Relaxed point defects in SrS3 (P-421m)

Each is one defect in a periodic cell, named by the atoms that it adds and removes. Nearby atoms may have rearranged, and its site needn't be the most stable one. Unless it was free, the lattice is the bulk crystal's, which may come from another functional.

One Sr vacancy (S36Sr11, charge -2), relaxed in r2SCAN:
47
Lattice="6.7517 6.7517 0 -6.7517 6.7517 0 0 0 11.8829" pbc="T T T"
S -0.018 3.338 0.788
S 0.038 10.161 0.786
S -1.284 2.175 1.92
S 1.216 4.639 1.862
S -1.208 8.869 1.856
S 1.293 11.332 1.923
S -2.141 5.541 2.104
S 4.586 5.467 2.122
S -4.574 8.046 2.122
S 2.145 7.966 2.104
S 3.355 6.697 3.233
S -3.353 6.803 3.233
Sr -6.746 6.754 3.773
Sr -3.374 3.376 3.922
Sr 0 6.753 3.942
Sr 3.382 3.382 3.962
S 0.013 3.39 4.713
S 0 10.111 4.712
S -1.226 2.125 5.794
S 1.253 4.629 5.838
S -1.248 8.881 5.836
S 1.23 11.384 5.796
S -2.125 5.507 6.038
S 2.128 8 6.037
S 4.639 5.529 6.082
S -4.632 7.982 6.078
S -3.365 6.744 7.161
S 3.361 6.755 7.163
Sr -3.375 3.377 7.905
Sr 3.379 3.379 7.947
Sr -0.001 6.75 7.943
Sr 0.001 0 8.11
S -0.041 3.4 8.64
S 0.056 10.102 8.642
S -1.287 2.176 9.742
S 1.219 4.613 9.772
S -1.214 8.893 9.767
S 1.29 11.331 9.751
S -4.582 8.041 9.946
S -2.112 5.545 10.019
S 4.589 5.466 9.956
S 2.118 7.962 10.011
S 3.408 6.718 11.085
S -3.42 6.779 11.083
Sr 0.006 6.751 11.877
Sr -3.373 10.123 11.869
Sr 3.378 10.124 11.873

One Sr vacancy (S36Sr11, charge -1, atomic moments summing to 0.6 μB), relaxed in r2SCAN:
47
Lattice="6.7517 6.7517 0 -6.7517 6.7517 0 0 0 11.8829" pbc="T T T"
S -0.017 3.348 0.793
S 0.046 10.18 0.794
S -1.197 8.895 1.841
S -1.267 2.174 1.907
S 1.222 4.635 1.861
S 1.314 11.324 1.915
S -2.143 5.55 2.09
S 4.57 5.467 2.11
S -4.586 8.035 2.128
S 2.144 7.967 2.103
S 3.356 6.701 3.223
S -3.349 6.803 3.226
Sr 0.004 13.492 3.796
Sr -3.365 3.371 3.95
Sr 3.365 3.378 3.984
Sr 0.002 6.754 3.957
S 0.016 3.39 4.709
S 0.004 10.113 4.707
S -1.211 2.122 5.793
S 1.248 4.627 5.84
S -1.242 8.89 5.833
S 1.234 11.376 5.799
S -2.13 5.514 6.038
S 2.134 7.996 6.034
S 4.631 5.531 6.079
S -4.637 7.97 6.072
S -3.369 6.744 7.161
S 3.362 6.756 7.164
Sr -3.361 3.37 7.895
Sr 3.366 3.373 7.93
Sr 0.005 6.756 7.921
Sr 0.006 13.496 8.094
S -0.044 3.406 8.644
S 0.055 10.102 8.651
S -1.271 2.179 9.756
S 1.216 4.62 9.773
S -1.205 8.902 9.784
S 1.304 11.319 9.75
S -4.599 8.031 9.95
S 4.57 5.46 9.969
S -2.128 5.563 10.02
S 2.121 7.958 10.021
S 3.401 6.711 11.083
S -3.435 6.782 11.078
Sr -3.355 3.379 11.868
Sr 3.341 3.365 11.876
Sr 0.01 6.743 11.871

One S vacancy (S35Sr12, charge +2), loosely relaxed in r2SCAN:
47
Lattice="6.7517 6.7517 0 -6.7517 6.7517 0 0 0 11.8829" pbc="T T T"
S 0.054 10.176 0.777
S 0.036 3.415 0.893
S -1.218 2.135 1.886
S -1.164 8.919 1.858
S 1.306 11.391 1.871
S 4.498 5.418 2.061
S -2.088 5.579 2.095
S 2.048 7.835 2.067
S -4.602 8.082 2.082
S 3.338 6.688 3.174
S -3.358 6.812 3.166
Sr -6.737 6.759 3.948
Sr 3.374 10.11 3.961
Sr -0.056 6.854 4.061
Sr -3.302 10.082 4.066
S 0.015 3.388 4.663
S 0.005 10.123 4.754
S -1.202 2.159 5.798
S 1.249 4.635 5.768
S 1.258 11.376 5.821
S -1.219 8.92 5.918
S -2.151 5.522 6.036
S 4.603 5.526 6.048
S -4.624 7.993 6.037
S 2.136 7.994 6.037
S 3.358 6.748 7.148
S -3.392 6.751 7.144
Sr 3.311 3.4 7.946
Sr 0.017 6.716 7.929
Sr 3.358 10.128 7.908
Sr 0.013 13.466 7.907
S 0.022 3.378 8.692
S 0.016 10.138 8.711
S -1.255 2.116 9.712
S -1.248 8.903 9.79
S 1.257 11.339 9.832
S 1.207 4.602 9.874
S -2.155 5.51 9.979
S 4.592 5.495 10.033
S -4.635 7.977 9.971
S 2.121 7.97 10.038
S -3.392 6.749 11.084
S 3.312 6.685 11.137
Sr -0.015 0.073 11.849
Sr -0.095 6.752 11.817
Sr -3.399 10.039 11.836
Sr -3.288 3.348 11.857

One S vacancy (S35Sr12, charge -2), loosely relaxed in r2SCAN:
47
Lattice="6.7517 6.7517 0 -6.7517 6.7517 0 0 0 11.8829" pbc="T T T"
Sr -0.104 0.121 0.094
Sr -3.251 3.275 0.088
Sr 3.247 3.483 0.09
Sr 0.106 6.633 0.098
S 0.008 10.128 0.729
S -1.258 2.122 1.841
S -1.245 8.889 1.829
S 1.25 11.375 1.837
S 1.263 4.642 1.85
S -2.105 5.492 2.088
S -4.64 8.021 2.085
S 4.607 5.525 2.155
S 2.149 7.987 2.15
S -3.38 6.751 3.166
S 3.375 6.754 3.273
Sr -0.097 0.167 3.863
Sr -3.224 3.291 3.861
Sr 3.228 3.469 3.856
Sr 0.102 6.592 3.867
S 0.008 3.376 4.704
S 0.007 10.125 4.693
S -1.249 8.88 5.783
S 1.253 11.38 5.786
S -1.233 2.152 5.872
S 1.242 4.606 5.879
S -2.127 5.513 6.082
S 4.628 5.508 6.071
S -4.617 7.996 6.084
S 2.131 8.002 6.072
S -3.375 6.749 7.181
S 3.375 6.75 7.168
Sr -3.408 3.411 7.905
Sr -0.027 6.792 7.914
Sr -3.337 10.101 7.905
Sr 0.028 13.468 7.912
S 0.004 3.373 8.613
S 0.005 10.127 8.647
S -1.23 2.148 9.742
S 1.231 4.608 9.744
S -1.237 8.897 9.771
S 1.239 11.366 9.773
S 4.626 5.505 10.011
S 2.128 8.001 10.007
S -2.126 5.515 10.066
S -4.621 8 10.06
S 3.37 6.747 11.095
S -3.381 6.751 11.174

One S vacancy (S35Sr12, charge -4), loosely relaxed in r2SCAN:
47
Lattice="6.7517 6.7517 0 -6.7517 6.7517 0 0 0 11.8829" pbc="T T T"
Sr -0.012 0.161 0.058
Sr -3.207 3.326 0.073
Sr 3.204 3.426 0.051
Sr 0.029 6.596 0.067
S 0.011 10.127 0.746
S -1.26 2.101 1.846
S -1.248 8.887 1.843
S 1.269 4.653 1.854
S 1.255 11.376 1.851
S -2.081 5.462 2.104
S -4.652 8.039 2.076
S 4.614 5.51 2.198
S 2.145 7.992 2.194
S -3.373 6.749 3.17
S 3.378 6.749 3.3
Sr -0.056 0.188 3.867
Sr -3.203 3.302 3.867
Sr 3.202 3.435 3.872
Sr 0.078 6.58 3.872
S 0.001 3.379 4.693
S 0.009 10.12 4.703
S -1.242 2.137 5.844
S 1.24 4.623 5.847
S -1.257 8.871 5.793
S 1.263 11.387 5.79
S -4.735 8.127 5.987
S -1.998 5.369 6.057
S 4.629 5.51 6.128
S 2.126 8.001 6.119
S -3.345 6.716 7.056
S 3.374 6.753 7.223
Sr -3.353 3.506 7.94
Sr -0.145 6.735 7.944
Sr -6.592 6.811 7.927
Sr -3.425 9.994 7.924
S -0.003 3.378 8.557
S -0.001 10.135 8.684
S -1.25 2.136 9.658
S 1.228 4.639 9.655
S -1.262 8.886 9.801
S 1.253 11.395 9.803
S -1.929 5.293 10.132
S 4.625 5.518 10.057
S 2.118 8.006 10.055
S -4.833 8.229 10.092
S -3.366 6.743 11.012
S 3.366 6.755 11.148

One S vacancy (S35Sr12, charge +1, atomic moments summing to 0.6 μB), loosely relaxed in r2SCAN:
47
Lattice="6.7517 6.7517 0 -6.7517 6.7517 0 0 0 11.8829" pbc="T T T"
S 0.042 10.164 0.762
S -0.011 3.378 0.878
S -1.264 2.11 1.879
S -1.198 8.921 1.862
S 1.285 11.391 1.872
S 4.512 5.435 2.075
S -2.072 5.56 2.092
S 2.046 7.855 2.078
S -4.581 8.082 2.076
S 3.333 6.696 3.199
S -3.35 6.797 3.181
Sr -6.731 6.762 3.952
Sr 3.367 10.12 3.96
Sr -0.067 6.868 4.064
Sr -3.272 10.071 4.059
S 0.006 3.378 4.666
S -0.006 10.118 4.756
S -1.228 2.148 5.795
S 1.249 4.638 5.752
S 1.25 11.379 5.815
S -1.231 8.908 5.923
S -2.137 5.513 6.042
S 4.621 5.517 6.049
S -4.618 8 6.046
S 2.134 7.995 6.049
S -3.381 6.75 7.149
S 3.368 6.744 7.151
Sr 3.325 3.41 7.94
Sr 0.017 6.711 7.937
Sr 3.351 10.134 7.909
Sr 0.007 13.471 7.91
S 0.022 3.389 8.69
S 0.015 10.142 8.701
S -1.254 2.12 9.722
S -1.248 8.887 9.777
S 1.246 11.364 9.823
S 1.215 4.604 9.885
S -2.146 5.504 9.988
S 4.607 5.499 10.029
S -4.627 7.989 9.973
S 2.124 7.982 10.022
S -3.389 6.749 11.086
S 3.337 6.716 11.132
Sr -0.002 0.041 11.844
Sr -3.315 3.347 11.847
Sr -0.096 6.788 11.821
Sr -3.346 10.033 11.824

One S vacancy (S35Sr12, charge -1, atomic moments summing to 0.6 μB), loosely relaxed in r2SCAN:
47
Lattice="6.7517 6.7517 0 -6.7517 6.7517 0 0 0 11.8829" pbc="T T T"
Sr -3.295 3.327 0.045
Sr 3.296 3.428 0.044
Sr -0.052 0.076 0.052
Sr 0.055 6.678 0.054
S 0.007 10.127 0.744
S -1.114 2.266 1.821
S 1.118 4.491 1.824
S -1.245 8.889 1.847
S 1.249 11.374 1.851
S -2.117 5.506 2.099
S 4.608 5.523 2.102
S -4.627 8.004 2.097
S 2.149 7.987 2.098
S -3.378 6.75 3.193
S 3.376 6.754 3.218
Sr -0.049 0.109 3.898
Sr -3.268 3.333 3.888
Sr 3.273 3.424 3.888
Sr 0.055 6.648 3.899
S 0.009 10.126 4.683
S 0.007 3.376 4.755
S -1.244 8.885 5.782
S 1.25 11.378 5.786
S -1.241 2.141 5.879
S 1.249 4.618 5.885
S 4.622 5.515 6.047
S 2.138 7.997 6.046
S -2.127 5.513 6.071
S -4.617 7.995 6.073
S -3.375 6.749 7.174
S 3.375 6.751 7.159
Sr -3.401 3.401 7.914
Sr -0.014 6.782 7.921
Sr -3.346 10.112 7.912
Sr 0.014 13.481 7.922
S 0.003 3.374 8.634
S 0.004 10.128 8.673
S -1.233 2.151 9.763
S 1.232 4.608 9.762
S -1.242 8.891 9.782
S 1.242 11.373 9.785
S 4.622 5.51 10.029
S 2.13 7.999 10.025
S -2.124 5.512 10.065
S -4.625 8.002 10.059
S 3.372 6.752 11.124
S -3.381 6.752 11.163

One S vacancy (S35Sr12, charge -3, atomic moments summing to 0.6 μB), loosely relaxed in r2SCAN:
47
Lattice="6.7517 6.7517 0 -6.7517 6.7517 0 0 0 11.8829" pbc="T T T"
Sr -0.03 0.155 0.064
Sr -3.215 3.338 0.063
Sr 3.213 3.418 0.06
Sr 0.039 6.594 0.069
S 0.009 10.125 0.74
S -1.245 8.885 1.844
S -1.254 2.119 1.852
S 1.262 4.636 1.862
S 1.25 11.372 1.851
S -2.099 5.484 2.123
S -4.636 8.014 2.117
S 4.613 5.519 2.157
S 2.146 7.99 2.153
S -3.374 6.746 3.199
S 3.377 6.753 3.263
Sr -0.109 0.159 3.857
Sr -3.231 3.276 3.852
Sr 3.24 3.478 3.852
Sr 0.117 6.597 3.861
S 0.009 3.376 4.681
S 0.009 10.125 4.696
S -1.249 8.882 5.785
S 1.252 11.384 5.786
S -1.236 2.151 5.85
S 1.247 4.609 5.858
S -2.131 5.518 6.078
S 4.627 5.513 6.094
S -4.61 7.991 6.078
S 2.131 8.003 6.087
S -3.373 6.751 7.194
S 3.374 6.753 7.191
Sr -3.382 3.448 7.942
Sr -3.375 10.068 7.948
Sr -6.686 6.762 7.956
Sr -0.062 6.762 7.951
S -0.006 3.383 8.562
S 0.002 10.129 8.679
S -1.251 2.139 9.664
S 1.238 4.627 9.666
S -1.255 8.88 9.794
S 1.255 11.388 9.798
S 4.625 5.511 10.036
S 2.124 8.001 10.032
S -1.918 5.301 10.103
S -4.841 8.22 10.096
S -3.369 6.729 10.967
S 3.366 6.748 11.127

One interstitial Sr atom (S36Sr13, charge +2), loosely relaxed in r2SCAN:
49
Lattice="6.7517 6.7517 0 -6.7517 6.7517 0 0 0 11.8829" pbc="T T T"
Sr -2.919 9.889 0.018
S 0.107 9.965 0.891
S -4.985 8.009 1.634
S -0.535 4.402 1.801
S 1.527 4.615 1.806
S -1.409 2.503 1.899
S -1.112 8.616 1.915
S 1.273 11.262 2.002
S 4.629 5.4 2.094
S 2.274 7.962 2.132
S -2.505 5.968 2.61
S 3.49 6.721 3.236
S -4.021 7.175 3.24
Sr 0.176 6.71 4.023
Sr 6.621 6.681 4.015
Sr -3.375 10.063 4.046
Sr -3.367 3.367 4.065
S 0.004 10.051 4.719
S 0.068 3.287 4.772
S -1.229 8.793 5.809
S 1.207 11.341 5.817
S -1.214 2.082 5.866
S 1.3 4.535 5.88
S 4.609 5.41 6.04
S 2.195 7.957 6.043
S -2.107 5.494 6.079
S -4.618 7.902 6.274
S 3.4 6.679 7.147
S -3.318 6.652 7.291
Sr -3.404 3.445 7.844
Sr 0.021 6.741 7.839
Sr -3.302 10.001 7.917
Sr -0.055 13.383 7.887
S 0.004 3.338 8.429
S 0.018 10.036 8.63
S -1.318 2.118 9.54
S 1.245 4.609 9.589
S 1.247 11.288 9.737
S -1.144 8.763 9.777
S 2.256 7.969 9.935
S 4.585 5.38 9.974
S -4.583 7.842 10.054
S -2.058 5.459 10.207
S 3.429 6.704 11.087
S -3.358 6.656 11.294
Sr 0.414 2.851 11.571
Sr 0.279 6.817 11.795
Sr 3.175 10.121 11.844
Sr -0.033 12.915 11.855

One interstitial Sr atom (S36Sr13, charge +1, atomic moments summing to 0.7 μB), loosely relaxed in r2SCAN:
49
Lattice="6.7517 6.7517 0 -6.7517 6.7517 0 0 0 11.8829" pbc="T T T"
Sr 3.221 9.983 0.049
Sr -0.078 13.075 0.116
S 0.034 9.91 0.879
S 2.039 4.525 1.529
S -1.401 2.065 1.795
S 0.079 4.795 1.943
S 1.244 11.178 1.947
S -1.232 8.685 1.978
S -4.771 8.031 2.051
S -2.515 5.467 2.22
S 2.142 7.826 2.179
S 4.776 5.504 2.265
S 3.413 6.654 3.321
S -3.611 6.824 3.283
Sr -0.006 0.159 4.013
Sr 3.419 9.894 3.972
Sr -3.345 10.106 3.971
Sr -0.047 6.804 4.073
S -0.044 10.057 4.742
S -0.099 3.302 4.774
S 1.217 4.564 5.776
S 1.22 11.34 5.759
S -1.28 8.867 5.908
S -1.278 2.083 5.968
S -2.199 5.491 5.984
S 4.613 5.464 6.04
S 2.106 7.929 6.078
S -4.649 7.981 6.172
S -3.386 6.689 7.189
S 3.365 6.678 7.16
Sr -0.074 6.68 7.818
Sr 3.269 10.178 7.839
Sr -3.374 10.127 7.861
Sr -0.019 13.389 7.894
S -0.034 3.398 8.419
S 0.035 10.119 8.62
S -1.307 2.149 9.541
S 1.212 4.641 9.59
S -1.181 8.783 9.652
S 1.22 11.312 9.832
S 2.191 7.983 9.877
S 4.61 5.443 9.984
S -4.646 7.911 10.118
S -2.131 5.476 10.259
S 3.376 6.747 11.036
S -3.423 6.702 11.337
Sr 0.336 2.976 11.695
Sr 0.194 6.894 11.798
Sr -2.867 9.839 11.782

One interstitial S atom (S37Sr12, charge +2), loosely relaxed in r2SCAN:
49
Lattice="6.7517 6.7517 0 -6.7517 6.7517 0 0 0 11.8829" pbc="T T T"
S -0.01 3.341 0.773
S -4.647 7.922 0.802
S -0.054 10.146 0.767
S -1.259 2.137 1.837
S 1.195 4.59 1.844
S -1.322 8.908 1.84
S 1.174 11.405 1.868
S -2.192 5.523 2.04
S 2.081 8.015 2.042
S 4.537 5.535 2.054
S -4.671 8.024 2.789
S 3.3 6.778 3.162
S -3.192 6.483 3.512
Sr 3.501 3.55 4.047
Sr 6.532 6.609 4.032
Sr -0.029 6.742 3.957
Sr 3.341 10.099 3.96
S -0.009 3.345 4.73
S -0.014 10.113 4.723
S -1.252 2.113 5.838
S 1.227 4.592 5.826
S -1.249 8.878 5.837
S 1.224 11.354 5.827
S -4.555 7.931 5.954
S 2.094 7.983 5.964
S -2.073 5.433 6.074
S 4.578 5.524 6.112
S -3.368 6.681 7.116
S 3.299 6.793 7.143
Sr -6.707 6.714 7.854
Sr 0.043 6.765 7.877
Sr 3.322 10.046 7.868
Sr -3.399 10.081 7.873
S 0.033 10.148 8.64
S 0.05 3.34 8.695
S -1.181 2.116 9.792
S 1.23 4.619 9.807
S 4.554 5.537 9.785
S -4.568 7.918 9.803
S -1.207 8.91 9.761
S 1.24 11.384 9.783
S -2.145 5.37 9.868
S 2.116 8.031 9.984
S -3.065 6.922 10.767
S 3.377 6.743 10.991
Sr 3.468 3.616 11.792
Sr 6.461 6.573 11.794
Sr 0.039 6.844 11.851
Sr 3.268 10.121 11.881

One interstitial S atom (S37Sr12, charge +4), loosely relaxed in r2SCAN:
49
Lattice="6.7517 6.7517 0 -6.7517 6.7517 0 0 0 11.8829" pbc="T T T"
S -0.026 3.43 0.729
S 0.034 10.137 0.733
S -2.893 6.256 1.403
S -1.252 2.193 1.828
S -1.19 8.905 1.789
S 1.185 11.41 1.824
S 1.262 4.56 1.867
S 2.152 7.987 1.873
S 4.621 5.508 1.989
S -4.242 7.677 1.961
S 3.373 6.769 3.036
S -2.026 5.415 3.137
Sr 6.671 6.722 3.922
Sr -3.241 10.154 3.939
Sr 0.368 6.909 3.975
Sr 3.163 9.818 3.964
S -3.262 6.689 4.375
S 0.04 3.358 4.687
S 0.014 10.133 4.727
S -1.278 2.23 5.786
S 1.246 4.6 5.788
S 1.217 11.385 5.826
S 4.627 5.526 5.929
S -1.173 8.889 5.85
S -2.325 5.731 6.024
S 2.168 7.973 6.083
S -4.661 8.074 6.066
S 3.435 6.71 7.127
S -3.556 6.946 7.389
Sr 3.464 3.485 7.895
Sr 0.089 6.827 7.917
Sr 6.625 6.754 7.875
Sr 3.229 10.105 7.895
S -0.027 3.473 8.617
S -0.009 10.155 8.694
S -1.271 2.264 9.719
S 1.24 4.646 9.738
S -2.226 5.565 9.721
S -4.744 8.101 9.78
S -1.199 8.89 9.804
S 1.206 11.404 9.795
S 4.631 5.531 9.948
S 2.146 8.003 9.937
S -3.416 6.893 10.737
S 3.388 6.761 11.041
Sr 3.364 3.453 11.786
Sr 0.094 6.74 11.779
Sr 6.655 6.842 11.782
Sr 3.328 10.105 11.769

One interstitial S atom (S37Sr12, charge -2), loosely relaxed in r2SCAN:
49
Lattice="6.7517 6.7517 0 -6.7517 6.7517 0 0 0 11.8829" pbc="T T T"
Sr 3.193 3.478 0
S 0.117 3.434 0.897
S 0.058 10.156 0.858
S -1.205 2.151 1.844
S 1.333 11.431 1.906
S 1.305 4.638 2.098
S 4.659 5.539 2.122
S 2.174 7.995 2.117
S -1.138 8.97 2.061
S -2.097 5.506 2.223
S -4.58 8.009 2.225
S 3.419 6.771 3.241
S -3.309 6.785 3.32
Sr 0.025 0.03 3.971
Sr -3.328 3.355 3.966
Sr 0.037 6.811 4.028
Sr -3.286 10.149 4.023
S 0.026 3.367 4.73
S 0.071 10.167 4.71
S 1.349 11.447 5.701
S -1.233 2.118 5.806
S 1.266 4.615 5.845
S -1.168 8.935 5.874
S -2.083 5.533 6.074
S 4.644 5.503 6.065
S -4.565 8.019 6.078
S 2.143 7.989 6.073
S 3.373 6.721 7.162
S -3.334 6.762 7.181
Sr -3.44 3.452 7.965
Sr -6.655 6.663 7.964
Sr -0.108 6.801 8.074
Sr -3.302 10.015 8.065
S -0.034 3.316 8.479
S 0.123 10.239 8.457
S -1.292 2.046 9.531
S 1.221 4.583 9.595
S 1.228 11.344 9.841
S 4.614 5.469 10.045
S 2.093 7.952 10.043
S -1.872 5.052 10.129
S -5.029 8.263 10.11
S -1.38 8.732 10.176
S -3.654 6.483 10.417
S 3.362 6.719 11.134
S -2.482 7.619 11.62
Sr 3.339 10.111 11.844
Sr 0.11 6.472 11.875
Sr -6.706 6.71 11.856

One interstitial S atom (S37Sr12, charge -4), relaxed in r2SCAN:
49
Lattice="6.7517 6.7517 0 -6.7517 6.7517 0 0 0 11.8829" pbc="T T T"
Sr -3.217 3.675 0.124
Sr -0.277 6.623 0.137
Sr -6.423 6.93 0.056
Sr -3.513 9.835 0.05
S -3.367 6.739 0.345
S 0.015 3.364 0.651
S -0.022 10.108 0.897
S -1.25 2.087 1.699
S 1.279 4.637 1.704
S -1.291 8.864 2.02
S 1.242 11.393 1.985
S 4.623 5.528 2.165
S 2.117 7.987 2.198
S -4.957 8.382 2.437
S -1.76 5.119 2.483
S -3.403 6.738 2.795
S 3.378 6.746 3.289
Sr -0.004 0.086 3.962
Sr -3.381 3.411 4.017
Sr 3.367 3.401 3.976
Sr -0.096 6.781 4.036
S -0.016 10.158 4.739
S -0.013 3.388 4.84
S 1.262 11.444 5.739
S -1.283 2.162 5.918
S 1.254 4.685 5.86
S -4.664 8.054 5.917
S -1.225 8.934 5.921
S 4.619 5.536 6.133
S -2.177 5.566 6.125
S 2.129 8.024 6.137
S -3.483 6.849 7.114
S 3.376 6.777 7.242
Sr -6.631 6.63 8.008
Sr 0.033 6.708 8.034
Sr -3.383 10.072 7.958
Sr -3.428 3.455 8.063
S 0.087 3.406 8.484
S 0.253 10.31 8.809
S -1.169 2.123 9.555
S 1.327 4.622 9.633
S -4.871 8.301 9.841
S -1.644 8.418 9.845
S -1.716 5.161 9.964
S -3.134 6.882 10.021
S 1.446 11.531 9.999
S 4.681 5.464 10.089
S 2.139 8.009 10.124
S 3.42 6.732 11.18

One interstitial S atom (S37Sr12, charge +1, atomic moments summing to 0.7 μB), loosely relaxed in r2SCAN:
49
Lattice="6.7517 6.7517 0 -6.7517 6.7517 0 0 0 11.8829" pbc="T T T"
S -0.11 3.473 0.755
S -0.066 10.159 0.777
S -4.663 7.983 0.872
S -1.28 2.181 1.809
S 1.187 4.63 1.827
S -1.331 8.923 1.854
S 1.169 11.423 1.862
S 4.542 5.553 2.041
S 2.075 8.033 2.023
S -2.212 5.549 2.067
S -4.675 8.027 2.852
S 3.295 6.799 3.144
S -3.191 6.531 3.551
Sr -0.024 6.734 3.943
Sr 3.355 10.125 3.937
Sr 3.51 3.567 4.045
Sr 6.53 6.595 4.039
S 0.003 3.353 4.711
S -0.01 10.114 4.723
S -1.234 2.108 5.816
S 1.248 4.586 5.821
S -1.243 8.874 5.832
S 1.229 11.348 5.834
S -4.545 7.911 5.985
S 2.103 7.989 5.951
S -2.055 5.408 6.095
S 4.587 5.526 6.127
S -3.331 6.672 7.145
S 3.298 6.801 7.143
Sr -6.671 6.742 7.89
Sr 0.053 6.743 7.88
Sr -3.384 10.037 7.899
Sr 3.351 10.04 7.873
S 0.07 3.302 8.669
S 0.007 10.108 8.656
S -2.052 5.359 9.745
S -1.195 2.104 9.77
S 1.261 4.583 9.774
S 4.566 5.534 9.79
S -4.533 7.888 9.838
S -1.232 8.879 9.776
S 1.228 11.361 9.769
S 2.11 8.02 10.006
S -3.17 6.668 10.847
S 3.383 6.73 11.002
Sr 3.448 3.587 11.769
Sr 6.499 6.628 11.767
Sr -0.064 6.831 11.817
Sr 3.282 10.22 11.818

One interstitial S atom (S37Sr12, charge +3, atomic moments summing to 0.6 μB), loosely relaxed in r2SCAN:
49
Lattice="6.7517 6.7517 0 -6.7517 6.7517 0 0 0 11.8829" pbc="T T T"
S -0.029 3.434 0.711
S 0.017 10.122 0.741
S -2.91 6.247 1.385
S -1.242 2.189 1.83
S -1.202 8.888 1.818
S 1.201 11.372 1.835
S 1.254 4.585 1.853
S -4.277 7.677 1.932
S 2.164 7.983 1.88
S 4.639 5.507 2.001
S 3.38 6.763 3.045
S -2.022 5.425 3.125
Sr 6.699 6.722 3.927
Sr -3.269 10.15 3.935
Sr 0.37 6.921 3.985
Sr 3.191 9.806 3.977
S -3.275 6.681 4.366
S 0.039 3.362 4.687
S 0.014 10.127 4.726
S -1.266 2.203 5.79
S 1.237 4.632 5.788
S 1.234 11.372 5.823
S 4.633 5.52 5.927
S -1.189 8.891 5.85
S -2.329 5.729 6.014
S 2.171 7.979 6.095
S -4.673 8.078 6.069
S 3.441 6.704 7.124
S -3.555 6.949 7.385
Sr 3.437 3.493 7.891
Sr 0.072 6.838 7.924
Sr 6.632 6.753 7.885
Sr 3.252 10.108 7.915
S -0.039 3.462 8.619
S -0.001 10.163 8.682
S -1.277 2.232 9.729
S 1.222 4.66 9.741
S -2.198 5.574 9.712
S -4.737 8.113 9.761
S -1.225 8.916 9.795
S 1.217 11.414 9.794
S 2.145 8.006 9.94
S 4.632 5.529 9.959
S -3.4 6.911 10.729
S 3.384 6.762 11.049
Sr -0.066 0.086 11.782
Sr 3.362 3.44 11.785
Sr 0.067 6.75 11.775
Sr 3.343 10.112 11.764

One interstitial S atom (S37Sr12, charge -1, atomic moments summing to 0.6 μB), loosely relaxed in r2SCAN:
49
Lattice="6.7517 6.7517 0 -6.7517 6.7517 0 0 0 11.8829" pbc="T T T"
Sr 3.265 3.54 0.017
Sr 0.171 6.59 0.019
S 0.06 3.395 0.826
S 0.055 10.154 0.846
S -1.219 2.134 1.857
S 1.325 11.428 1.893
S 1.264 4.608 2.011
S 4.646 5.526 2.103
S 2.164 7.991 2.097
S -1.137 8.974 2.061
S -2.104 5.501 2.203
S -4.596 8.002 2.206
S 3.401 6.755 3.219
S -3.329 6.77 3.303
Sr 0.023 0.022 3.982
Sr -3.326 3.364 3.974
Sr 0.017 6.781 4.021
Sr -3.323 10.127 4.017
S 0.068 10.165 4.715
S 0.015 3.359 4.772
S 1.34 11.437 5.725
S -1.236 2.116 5.865
S 1.255 4.61 5.877
S -1.173 8.931 5.871
S 4.623 5.495 6.045
S 2.142 7.974 6.047
S -2.087 5.531 6.085
S -4.575 8.012 6.078
S 3.378 6.727 7.156
S -3.339 6.766 7.187
Sr 3.289 10.146 7.931
Sr 0.041 13.381 7.934
Sr -0.045 6.831 8.02
Sr -3.276 10.051 8.013
S 0.12 10.212 8.487
S -0.014 3.331 8.636
S -1.259 2.085 9.729
S 1.246 4.599 9.722
S -1.97 5.175 9.934
S -4.925 8.126 9.909
S 1.226 11.328 9.854
S 4.635 5.478 10.024
S 2.121 7.978 10.025
S -1.383 8.724 10.162
S -3.646 6.46 10.555
S 3.394 6.742 11.106
S -2.453 7.656 11.688
Sr 3.374 10.101 11.861
Sr 0.014 13.484 11.866

One interstitial S atom (S37Sr12, charge -3, atomic moments summing to 0.6 μB), loosely relaxed in r2SCAN:
49
Lattice="6.7517 6.7517 0 -6.7517 6.7517 0 0 0 11.8829" pbc="T T T"
Sr -3.221 3.693 0.095
Sr -0.24 6.634 0.11
Sr -6.437 6.91 0.094
Sr -3.477 9.903 0.097
S -3.332 6.803 0.458
S 0.01 3.375 0.623
S -0.003 10.118 0.89
S -1.262 2.109 1.677
S 1.261 4.64 1.703
S -1.256 8.877 2.016
S 1.262 11.393 1.985
S 4.629 5.521 2.148
S 2.129 7.99 2.152
S -1.757 5.135 2.46
S -4.98 8.385 2.459
S -3.401 6.742 2.806
S 3.374 6.746 3.257
Sr 0.014 0.051 3.99
Sr -3.332 3.379 3.995
Sr -0.045 6.763 4.005
Sr -3.366 10.119 3.994
S 0.004 10.13 4.749
S -0.037 3.342 4.891
S 1.28 11.408 5.771
S 1.251 4.633 5.893
S -1.221 8.913 5.918
S -1.272 2.105 5.994
S -2.139 5.517 6.036
S -4.616 7.998 6.004
S 4.616 5.515 6.098
S 2.134 7.99 6.098
S -3.393 6.754 7.113
S 3.373 6.75 7.215
Sr 3.374 3.412 7.941
Sr 0.047 6.75 7.964
Sr 3.268 10.152 7.994
Sr 0.043 13.378 7.983
S 0.026 3.386 8.62
S 0.187 10.281 8.831
S -1.223 2.122 9.709
S 1.268 4.629 9.743
S -4.832 8.251 9.745
S -1.865 5.278 9.751
S -1.554 8.571 9.819
S 1.413 11.53 9.951
S 4.645 5.468 10.081
S -3.097 7.041 10.142
S 2.111 8.008 10.092
S 3.391 6.746 11.16
